Relaxed structures from a DFT study of Si on Hf's site next to Si on Hf's site in HfO2 (P21/c)

They can include metastable forms, forms that only their symmetry keeps from distorting, and reference structures, such as a clean host or a free molecule. Many lattices were held, and may come from another functional. Learned potentials proposed many of the starting structures, and made any amorphous part.

A supercell with the defect (46 Hf, 96 O and 2 Si atoms), relaxed in r2SCAN:
144
Lattice="-4.2489 10.3633 -5.2169 4.2489 10.3633 5.2169 11.0918 -5.1816 -5.2374" pbc="T T T"
O 7.187 4.379 -9.831
O 6.02 6.572 -7.868
O 6.677 9.06 -7.735
O 6.614 3.285 -7.332
O 8.338 5.876 -7.33
O 8.309 1.056 -7.026
O 3.387 6.01 -6.986
O 8.513 11.268 -7.04
Hf 5.099 10.157 -6.763
Hf 5.189 4.902 -6.707
Hf 7.24 7.516 -6.386
Hf 2.228 7.536 -6.327
Si 7.503 2.319 -6.172
O 9.013 8.595 -6.105
O 8.913 -1.597 -5.994
O 8.894 3.425 -6.048
O 3.873 3.501 -5.973
O -1.18 8.662 -6.015
O 3.897 8.679 -6.018
O 10.679 -3.678 -5.553
O 5.966 1.372 -5.543
O 10.824 1.288 -5.355
O 10.839 6.417 -5.396
O 0.624 11.622 -5.361
O 5.778 11.634 -5.362
O 10.922 11.737 -5.417
O 0.63 6.432 -5.343
O 5.73 6.463 -5.302
O 1.131 9.1 -5.106
O 6.228 9.089 -5.135
O 6.188 3.999 -4.993
O 8.046 1.778 -4.555
O 8.124 6.749 -4.601
O -2.264 11.881 -4.46
O 2.962 12.038 -4.451
O 2.936 6.888 -4.409
O 8.068 12.112 -4.409
Hf 4.688 2.828 -4.159
Hf -0.403 7.939 -4.161
Hf 9.734 7.968 -4.182
Hf 9.792 -2.418 -4.129
Hf 9.774 2.815 -4.113
Hf 4.654 7.985 -4.131
Hf -0.483 13.151 -4.132
Hf 4.677 13.161 -4.143
Hf 9.851 13.15 -4.006
Hf 6.91 0.225 -3.77
Hf 11.965 0.219 -3.72
Hf 1.767 5.38 -3.69
Hf 6.876 5.417 -3.686
Hf 11.973 5.403 -3.712
Si -2.838 10.511 -3.718
Hf 1.754 10.577 -3.708
Hf 6.886 10.578 -3.72
Hf 11.939 10.614 -3.739
Hf 6.939 15.753 -3.661
O -1.547 9.518 -3.471
O 8.605 -0.848 -3.428
O 3.441 4.243 -3.36
O 8.584 4.274 -3.377
O 8.485 9.345 -3.413
O 3.439 9.465 -3.389
O 3.468 14.623 -3.396
O 8.663 14.639 -3.334
O 10.208 11.387 -3.034
O 5.335 1.305 -2.811
O 10.393 6.491 -2.771
O 10.432 1.354 -2.741
O 0.19 6.505 -2.724
O 5.297 6.508 -2.711
O 0.141 11.668 -2.735
O 5.301 11.676 -2.746
O 5.332 16.856 -2.735
O 5.808 -1.339 -2.519
O 0.612 3.869 -2.486
O 10.941 3.862 -2.48
O 0.638 9.02 -2.463
O 5.763 9.032 -2.491
O 10.893 8.977 -2.532
O 0.661 14.192 -2.511
O 5.8 14.187 -2.499
O 5.776 3.841 -2.446
O 7.667 0.938 -1.89
O 7.637 11.243 -1.851
O 2.546 16.419 -1.852
O 2.529 0.914 -1.847
O 2.504 6.052 -1.802
O 7.656 6.107 -1.833
O 12.704 6.083 -1.842
O 2.497 11.264 -1.828
Hf 4.237 -0.218 -1.556
Hf 9.373 10.169 -1.576
Hf 4.209 4.938 -1.497
Hf -0.972 5.001 -1.491
Hf 9.353 4.975 -1.518
Hf -0.924 10.096 -1.498
Hf 4.212 10.15 -1.521
Hf -0.899 15.33 -1.532
Hf 4.257 15.301 -1.538
Hf 1.262 2.377 -1.131
Hf 6.461 2.366 -1.107
Hf 11.634 2.412 -1.057
Hf 1.33 7.539 -1.083
Hf 6.444 7.565 -1.084
Hf 11.533 7.574 -1.104
Hf 1.309 12.737 -1.101
Hf 6.463 12.715 -1.094
Hf 1.419 17.877 -1.139
O 8.148 3.498 -0.778
O 3.01 8.675 -0.766
O 8.132 8.68 -0.782
O 3.005 13.868 -0.779
O 2.986 3.457 -0.736
O 13.405 3.507 -0.707
O 4.871 6.424 -0.118
O 9.988 6.455 -0.13
O 4.873 11.631 -0.135
O 5.326 3.89 0.134
O 10.504 3.936 0.123
O 0.231 3.975 0.104
O 0.173 9.102 0.12
O 10.439 9.146 0.094
O 0.193 14.322 0.095
O 5.345 14.278 0.121
O 5.332 9.095 0.154
O 7.253 12.003 0.742
O 2.067 6.9 0.807
O 7.203 6.864 0.784
O 12.291 6.901 0.795
O 2.045 12.096 0.795
O 2.105 17.267 0.778
Hf 3.77 8.005 1.125
Hf 8.909 7.985 1.069
Hf 3.754 13.203 1.09
Hf 6.012 5.377 1.488
Hf 6.022 10.59 1.513
O 2.583 4.273 1.813
O 7.692 9.435 1.834
O 2.598 9.501 1.85
O 2.554 14.694 1.866
O 4.458 11.702 2.432
O 4.468 6.496 2.46
O 4.896 9.05 2.853
Hf 3.34 10.243 3.757
